Relaxed structures: ThIrBi

The outermost plane of Th on both faces of a (110) film of ThIrBi was replaced by Sc, Y or La. The film has 9 atoms in its cell. They relaxed, at the in-plane lattice that an earlier step gave it.

A (110) film of ThIrBi, about 7 Å thick, relaxed in PBEsol:
9
Lattice="6.7702 0 0 0 4.7873 0 0 0 17.7875" pbc="T T F"
Bi 0.1 2.394 6.336
Th 3.468 2.394 6.543
Ir 4.974 0 6.789
Bi 3.213 0 8.894
Th 6.659 0 8.894
Ir 1.82 2.394 8.894
Ir 4.974 0 10.998
Th 3.468 2.394 11.245
Bi 0.1 2.394 11.451

A (110) film of ThIrBi, about 7 Å thick, relaxed in r2SCAN:
9
Lattice="6.7702 0 0 0 4.7873 0 0 0 17.7875" pbc="T T F"
Bi 0.097 2.394 6.275
Th 3.455 2.394 6.508
Ir 4.98 0 6.773
Bi 3.222 0 8.894
Th 6.658 0 8.894
Ir 1.83 2.394 8.894
Ir 4.98 0 11.014
Th 3.455 2.394 11.279
Bi 0.097 2.394 11.512

A (110) film of ThIrBi, about 7 Å thick, with Sc for the outermost Th, relaxed in PBEsol:
9
Lattice="6.7702 0 0 0 4.7873 0 0 0 18.1042" pbc="T T F"
Bi 6.659 2.394 6.573
Ir 5.071 0 6.998
Sc 3.55 2.394 7.048
Bi 3.255 0 9.052
Th 6.69 0 9.052
Ir 1.811 2.394 9.052
Ir 5.071 0 11.106
Sc 3.55 2.394 11.056
Bi 6.659 2.394 11.531

A (110) film of ThIrBi, about 7 Å thick, with Sc for the outermost Th, relaxed in r2SCAN:
9
Lattice="6.7702 0 0 0 4.7873 0 0 0 18.1042" pbc="T T F"
Bi 6.659 2.394 6.496
Ir 5.073 0 6.977
Sc 3.527 2.394 7.01
Bi 3.271 0 9.052
Th 6.689 0 9.052
Ir 1.837 2.394 9.052
Ir 5.073 0 11.127
Sc 3.527 2.394 11.095
Bi 6.659 2.394 11.608

A (110) film of ThIrBi, about 7 Å thick, with Y for the outermost Th, relaxed in PBEsol:
9
Lattice="6.7702 0 0 0 4.7873 0 0 0 18.1042" pbc="T T F"
Bi 6.712 2.394 6.546
Y 3.442 2.394 6.815
Ir 5.12 0 6.967
Bi 3.301 0 9.052
Th 6.707 0 9.052
Ir 1.758 2.394 9.052
Ir 5.12 0 11.137
Y 3.442 2.394 11.289
Bi 6.712 2.394 11.558

A (110) film of ThIrBi, about 7 Å thick, with Y for the outermost Th, relaxed in r2SCAN:
9
Lattice="6.7702 0 0 0 4.7873 0 0 0 18.1042" pbc="T T F"
Bi 6.705 2.394 6.47
Y 3.421 2.394 6.781
Ir 5.129 0 6.944
Bi 3.317 0 9.052
Th 6.707 0 9.052
Ir 1.781 2.394 9.052
Ir 5.129 0 11.16
Y 3.421 2.394 11.323
Bi 6.705 2.394 11.634

A (110) film of ThIrBi, about 7 Å thick, with La for the outermost Th, relaxed in PBEsol:
9
Lattice="6.7702 0 0 0 4.7873 0 0 0 18.1042" pbc="T T F"
Bi 6.691 2.394 6.549
La 3.361 2.394 6.632
Ir 5.166 0 6.949
Bi 3.35 0 9.052
Th 6.749 0 9.052
Ir 1.78 2.394 9.052
Ir 5.166 0 11.155
La 3.361 2.394 11.472
Bi 6.691 2.394 11.555

A (110) film of ThIrBi, about 7 Å thick, with La for the outermost Th, relaxed in r2SCAN:
9
Lattice="6.7702 0 0 0 4.7873 0 0 0 18.1042" pbc="T T F"
Bi 6.678 2.394 6.464
La 3.338 2.394 6.593
Ir 5.179 0 6.926
Bi 3.37 0 9.052
Th 6.749 0 9.052
Ir 1.805 2.394 9.052
Ir 5.179 0 11.178
La 3.338 2.394 11.511
Bi 6.678 2.394 11.64
